Relaxed point defects in CdZnGe2As4 (I-4)

Each is one defect in a periodic cell, named by the atoms that it adds and removes. Nearby atoms may have rearranged, and its site needn't be the most stable one. Unless it was free, the lattice is the bulk crystal's, which may come from another functional.

Zn in place of one As atom (As23Cd6Ge12Zn7, charge +3), loosely relaxed in r2SCAN:
48
Lattice="2.9088 -8.7263 -5.6449 2.9088 8.7263 -5.6449 8.7263 -2.9088 5.6449" pbc="T T T"
Zn 5.77 -2.973 -8.514
Ge 8.736 -0.045 -8.493
Zn 5.79 2.889 -8.473
As 7.245 -1.478 -7.221
As 4.435 -4.457 -7.111
As 4.485 1.33 -7.096
Ge 5.97 -0.062 -5.706
Ge 5.788 -5.814 -5.591
Cd 8.667 -2.872 -5.559
Ge 11.685 -0.032 -5.616
As 4.438 -7.23 -4.164
As 13.041 -4.431 -4.202
As 10.348 -1.458 -4.177
As 4.524 -1.364 -4.231
As 4.442 4.399 -4.25
As 7.193 -4.45 -4.148
Zn 7.039 1.349 -3.987
Zn 2.937 0.012 -2.888
Zn 8.718 -5.849 -2.791
Ge 11.68 -2.973 -2.762
Ge 5.799 -2.927 -2.826
Zn 8.967 -0.157 -2.685
Ge 5.814 3.075 -2.722
As 10.12 -10.107 -1.494
As 7.355 -7.447 -1.455
As 4.251 -4.302 -1.463
As 10.075 -4.274 -1.458
As 1.559 -1.508 -1.514
As 7.29 -1.489 -1.5
As 4.261 1.624 -1.543
As 10.095 1.604 -1.495
As 7.347 4.395 -1.401
Cd 5.914 -5.783 -0.118
Cd 5.752 0.084 -0.057
Cd 11.62 -5.796 -0.013
Ge 2.885 -2.886 -0.011
Ge 8.694 -2.873 -0.014
Cd 0.024 0.001 -0.025
Cd 11.603 -0.048 -0.038
Ge 8.684 2.945 0.035
As 4.306 -1.508 1.407
As 10.123 -7.33 1.467
As 7.322 -4.289 1.482
As 10.073 -1.52 1.459
As 7.324 1.523 1.46
Ge 8.755 -5.793 2.801
Zn 5.786 -2.869 2.813
Ge 8.71 0.007 2.818

Zn in place of one As atom (As23Cd6Ge12Zn7, charge -1), relaxed in r2SCAN:
48
Lattice="2.9088 -8.7263 -5.6449 2.9088 8.7263 -5.6449 8.7263 -2.9088 5.6449" pbc="T T T"
Zn 5.77 -2.926 -8.514
Ge 8.726 -0.042 -8.462
Zn 5.803 2.905 -8.339
As 7.146 -1.413 -7.172
As 4.389 -4.433 -7.109
As 4.368 1.297 -7.102
Ge 5.823 -0.027 -5.672
Ge 5.731 -5.824 -5.603
Cd 8.652 -2.872 -5.638
Cd 2.944 2.93 -5.649
Ge 5.856 5.755 -5.603
Cd 8.895 2.568 -5.332
As 7.149 -4.438 -4.175
As 12.985 -4.426 -4.202
As 4.419 -1.454 -4.193
As 10.277 -1.38 -4.239
As 4.407 -7.207 -4.092
Zn 6.956 1.353 -4.133
As 4.438 4.436 -4.145
Zn 8.97 0.331 -3.117
Zn 8.712 -5.83 -2.869
Ge 11.609 -2.909 -2.867
Ge 5.79 -2.956 -2.78
Zn 2.972 0.01 -2.842
Ge 5.797 2.898 -2.769
Zn 8.718 5.805 -2.814
As 7.381 -1.397 -1.679
As 10.184 -10.144 -1.487
As 7.397 -7.408 -1.491
As 10.064 -4.256 -1.51
As 1.633 -1.548 -1.457
As 4.222 1.597 -1.418
As 10.182 1.633 -1.449
As 7.291 4.333 -1.431
As 4.398 -4.429 -1.263
Ge 8.711 -2.799 -0.105
Cd 5.819 -0.005 -0.08
Ge 8.804 -8.771 -0.033
Cd 11.555 -5.815 -0.018
Cd 0.072 -0.04 0.015
Ge 8.703 2.952 -0.028
As 7.38 -4.238 1.427
As 10.121 -1.515 1.437
As 7.358 1.513 1.429
As 10.112 -7.35 1.511
As 4.309 -1.519 1.453
Ge 8.788 -5.737 2.815
Ge 8.743 -0.006 2.787

Zn in place of one As atom (As23Cd6Ge12Zn7, charge -3), relaxed in r2SCAN:
48
Lattice="2.9088 -8.7263 -5.6449 2.9088 8.7263 -5.6449 8.7263 -2.9088 5.6449" pbc="T T T"
Zn 5.774 -2.932 -8.477
Ge 8.751 -0.048 -8.461
Zn 5.812 2.922 -8.336
As 7.149 -1.395 -7.159
As 4.352 -4.424 -7.094
As 4.403 1.306 -7.126
Ge 5.871 0.048 -5.664
Ge 5.743 -5.826 -5.634
Cd 8.659 -2.893 -5.647
Cd 2.999 2.907 -5.602
Ge 5.88 5.757 -5.602
Cd 8.774 2.679 -5.315
As 4.387 -1.369 -4.288
As 13.007 -4.453 -4.215
As 7.119 -4.411 -4.177
As 10.28 -1.414 -4.221
As 4.424 -7.209 -4.098
Zn 7.078 1.259 -4.069
As 4.46 4.475 -4.117
Zn 8.87 0.149 -3
Zn 8.659 -5.823 -2.874
Ge 11.631 -2.926 -2.883
Zn 2.956 0.019 -2.863
Ge 5.897 2.909 -2.883
Ge 5.721 -2.875 -2.835
Ge 11.667 2.912 -2.767
As 7.367 -1.388 -1.669
As 10.031 -4.246 -1.553
As 10.188 -10.118 -1.471
As 1.65 -1.571 -1.456
As 4.239 1.654 -1.498
As 7.357 -7.371 -1.445
As 10.153 1.517 -1.403
As 7.327 4.326 -1.445
As 4.413 -4.416 -1.29
Ge 8.641 -2.836 -0.084
Cd 5.8 0.056 -0.137
Ge 8.778 -8.757 -0.009
Cd 11.502 -5.769 -0.023
Cd 0.091 -0.045 0.004
Ge 8.716 2.914 -0.032
As 4.362 -1.507 1.448
As 10.109 -1.535 1.429
As 7.334 1.527 1.439
As 10.12 -7.363 1.517
As 7.431 -4.286 1.485
Zn 5.854 -2.924 2.831
Ge 8.742 -0.004 2.765

Zn in place of one As atom (As23Cd6Ge12Zn7, charge -2, atomic moments summing to 0.5 μB), relaxed in r2SCAN:
48
Lattice="2.9088 -8.7263 -5.6449 2.9088 8.7263 -5.6449 8.7263 -2.9088 5.6449" pbc="T T T"
Zn 5.761 -2.908 -8.495
Ge 8.743 -0.047 -8.462
Zn 5.813 2.909 -8.331
As 7.149 -1.401 -7.164
As 4.378 -4.433 -7.104
As 4.38 1.297 -7.115
Ge 5.84 0.006 -5.669
Ge 5.74 -5.826 -5.613
Cd 8.655 -2.877 -5.636
Cd 2.966 2.918 -5.633
Ge 5.869 5.744 -5.599
Cd 8.856 2.589 -5.314
As 7.135 -4.424 -4.172
As 12.981 -4.427 -4.209
As 4.406 -1.418 -4.236
As 10.269 -1.38 -4.229
As 4.417 -7.211 -4.094
Zn 6.985 1.332 -4.115
As 4.423 4.468 -4.129
Zn 8.909 0.299 -3.096
Zn 8.694 -5.824 -2.873
Ge 11.605 -2.908 -2.874
Ge 5.759 -2.917 -2.792
Zn 2.967 0.013 -2.85
Ge 5.816 2.913 -2.825
Zn 8.733 5.795 -2.815
As 7.394 -1.389 -1.689
As 10.19 -10.14 -1.483
As 7.391 -7.398 -1.474
As 10.051 -4.254 -1.523
As 1.65 -1.563 -1.453
As 4.235 1.62 -1.447
As 10.169 1.583 -1.434
As 7.296 4.327 -1.437
As 4.413 -4.441 -1.26
Ge 8.676 -2.817 -0.093
Cd 5.826 0.012 -0.112
Ge 8.799 -8.773 -0.022
Cd 11.537 -5.8 -0.019
Cd 0.085 -0.048 0.01
Ge 8.706 2.934 -0.034
As 4.336 -1.517 1.447
As 10.12 -1.526 1.434
As 7.348 1.517 1.433
As 10.122 -7.361 1.514
As 7.405 -4.266 1.455
Ge 8.783 -5.773 2.845
Ge 8.746 -0.008 2.776

Zn in place of one Ge atom (As24Cd6Ge11Zn7, charge -2), relaxed in r2SCAN:
48
Lattice="2.9088 -8.7263 -5.6449 2.9088 8.7263 -5.6449 8.7263 -2.9088 5.6449" pbc="T T T"
Cd 5.824 -0.005 -11.28
Zn 5.86 -2.927 -8.524
Ge 8.729 -0.024 -8.469
Zn 5.799 2.906 -8.415
As 4.448 -4.446 -7.115
As 7.221 -1.411 -7.112
As 4.436 1.347 -7.053
Ge 5.806 -5.883 -5.665
Cd 8.801 -2.945 -5.665
Cd 2.919 -2.905 -5.648
Ge 5.89 -0.019 -5.628
Cd 8.695 2.845 -5.606
Cd 2.932 2.977 -5.617
Ge 5.759 5.821 -5.637
As 7.174 -4.44 -4.209
As 13.022 -4.439 -4.153
As 4.45 -1.382 -4.177
As 10.29 -1.393 -4.161
As 4.481 4.436 -4.161
As 4.422 -7.202 -4.133
As 7.162 1.364 -4.142
Zn 8.733 -5.82 -2.865
Zn 8.708 -0.003 -2.884
Ge 5.807 -2.932 -2.835
Ge 11.668 -2.909 -2.817
Zn 2.911 0.021 -2.795
Zn 5.82 2.904 -2.826
Ge 11.608 2.903 -2.826
Zn 8.71 5.812 -2.764
As 10.135 -10.079 -1.474
As 7.351 -7.354 -1.48
As 10.109 -4.275 -1.478
As 1.509 -1.532 -1.499
As 7.328 -1.541 -1.479
As 10.087 1.525 -1.48
As 4.271 1.563 -1.5
As 7.356 4.249 -1.496
As 4.288 -4.272 -1.431
Ge 8.735 -8.725 -0.006
Ge 8.711 -2.907 -0.012
Cd 5.752 0.023 -0.04
Ge 8.733 2.961 -0.031
As 7.366 1.525 1.421
As 10.101 -7.333 1.479
As 7.335 -4.292 1.463
As 4.283 -1.533 1.466
As 10.099 -1.511 1.452
Ge 8.738 0.024 2.802

Zn in place of one Ge atom (As24Cd6Ge11Zn7, charge -1, atomic moments summing to 0.6 μB), relaxed in r2SCAN:
48
Lattice="2.9088 -8.7263 -5.6449 2.9088 8.7263 -5.6449 8.7263 -2.9088 5.6449" pbc="T T T"
Zn 5.859 -2.934 -8.503
Ge 8.728 -0.023 -8.459
Zn 5.796 2.909 -8.421
As 4.457 -4.451 -7.112
As 7.223 -1.411 -7.112
As 4.435 1.354 -7.065
Cd 8.798 -2.954 -5.677
Ge 5.802 -5.884 -5.635
Cd 2.917 -2.904 -5.649
Ge 5.88 -0.016 -5.623
Cd 8.703 2.854 -5.63
Cd 2.912 2.959 -5.634
Ge 5.77 5.815 -5.633
As 7.181 -4.437 -4.209
As 4.45 -1.382 -4.18
As 10.287 -1.406 -4.175
As 7.173 1.383 -4.16
As 4.468 4.419 -4.183
As 4.417 -7.208 -4.127
As 13.037 -4.431 -4.148
Zn 8.729 -5.821 -2.863
Zn 8.713 -0.007 -2.874
Ge 5.812 -2.925 -2.835
Ge 11.662 -2.913 -2.804
Zn 2.912 0.014 -2.795
Zn 5.818 2.898 -2.794
Ge 11.614 2.908 -2.824
Zn 8.724 5.821 -2.772
As 10.133 -10.081 -1.472
As 7.358 -7.357 -1.483
As 10.104 -4.282 -1.481
As 1.511 -1.53 -1.498
As 7.332 -1.533 -1.485
As 10.07 1.545 -1.489
As 4.252 1.572 -1.506
As 7.382 4.244 -1.514
As 4.289 -4.271 -1.448
Ge 8.734 -8.724 0
Ge 8.715 -2.908 -0.004
Cd 0.011 -0.002 0.006
Cd 5.751 0.02 -0.046
Ge 8.733 2.962 0.007
As 7.357 1.517 1.424
As 10.102 -7.332 1.476
As 7.332 -4.292 1.455
As 4.281 -1.527 1.465
As 10.097 -1.507 1.454
Ge 8.735 0.023 2.816

Ge in place of one Cd atom (As24Cd5Ge13Zn6, charge +2), relaxed in r2SCAN:
48
Lattice="2.9088 -8.7263 -5.6449 2.9088 8.7263 -5.6449 8.7263 -2.9088 5.6449" pbc="T T T"
Zn 5.881 -2.889 -8.472
Ge 8.706 -0.066 -8.461
Zn 5.754 2.91 -8.478
As 4.435 -4.427 -7.144
As 7.197 -1.393 -7.06
As 4.436 1.371 -7.1
Ge 5.805 -5.827 -5.719
Cd 2.927 2.931 -5.652
Cd 8.696 -2.979 -5.602
Ge 5.795 -0.005 -5.631
Ge 11.613 -0.021 -5.596
Ge 5.823 5.825 -5.597
Ge 2.911 8.724 -5.644
As 4.368 -7.257 -4.24
As 13.083 -4.375 -4.237
As 4.413 -1.394 -4.164
As 10.228 -1.407 -4.167
As 7.189 1.385 -4.195
As 4.454 4.426 -4.165
As 7.118 -4.495 -4.144
Zn 8.733 -5.825 -2.836
Ge 5.793 -2.905 -2.829
Ge 11.65 -2.863 -2.835
Zn 2.911 0.045 -2.823
Zn 8.69 -0.003 -2.831
Ge 5.832 2.893 -2.838
Ge 11.574 2.929 -2.843
Zn 8.74 5.758 -2.826
As 7.357 -7.393 -1.5
As 4.248 -4.256 -1.491
As 10.14 -4.293 -1.51
As 7.33 -1.548 -1.475
As 4.319 1.526 -1.466
As 10.116 1.515 -1.495
As 7.328 4.27 -1.462
As 10.178 -10.167 -1.406
As 1.466 -1.463 -1.41
Ge 8.753 -2.906 -0.05
Ge 8.757 2.902 -0.063
Cd 5.804 -5.826 -0.036
Cd 11.636 -5.819 -0.013
Cd 5.865 0.024 0.018
As 7.355 -4.285 1.411
As 10.124 -1.529 1.431
As 10.085 -7.305 1.472
As 4.319 -1.51 1.491
As 7.415 1.544 1.495
Ge 8.796 -0.021 2.798

Ge in place of one Zn atom (As24Cd6Ge13Zn5, charge +2), relaxed in r2SCAN:
48
Lattice="2.9088 -8.7263 -5.6449 2.9088 8.7263 -5.6449 8.7263 -2.9088 5.6449" pbc="T T T"
Zn 5.816 -2.89 -8.468
Ge 8.749 -0.021 -8.419
As 4.429 -4.444 -7.144
As 7.204 -1.375 -7.098
As 4.402 1.389 -7.075
Ge 5.814 -5.769 -5.671
Cd 2.97 -2.878 -5.686
Ge 11.644 -0.07 -5.674
Cd 8.734 -2.921 -5.641
Ge 5.868 0.011 -5.633
Cd 8.754 2.848 -5.598
Ge 5.767 5.811 -5.628
As 4.438 -7.234 -4.211
As 7.195 -4.442 -4.174
As 13.008 -4.442 -4.186
As 4.437 -1.353 -4.187
As 10.25 -1.38 -4.173
As 7.176 1.402 -4.135
As 4.435 4.432 -4.144
Ge 5.829 -2.896 -2.891
Ge 11.628 -2.92 -2.882
Ge 2.914 -5.822 -2.824
Zn 8.763 -5.819 -2.839
Zn 2.906 0.02 -2.822
Zn 8.703 -0.009 -2.811
Ge 5.797 2.912 -2.795
Ge 11.621 2.906 -2.788
Zn 8.714 5.797 -2.836
As 10.126 -10.113 -1.512
As 7.38 -7.349 -1.459
As 10.128 -4.268 -1.471
As 7.31 -1.56 -1.46
As 1.535 -1.542 -1.475
As 10.094 1.529 -1.467
As 7.336 4.279 -1.467
As 4.323 -4.291 -1.435
As 4.274 1.53 -1.442
Ge 8.725 -2.917 -0.023
Cd 5.818 0.004 0.008
Cd 11.601 0.056 0.046
Ge 8.715 2.909 -0.015
Cd 11.586 5.783 -0.041
As 10.122 -7.325 1.426
As 7.372 -4.308 1.46
As 4.271 -1.519 1.457
As 10.095 -1.541 1.455
As 7.362 1.517 1.454
Ge 8.736 -0.002 2.786
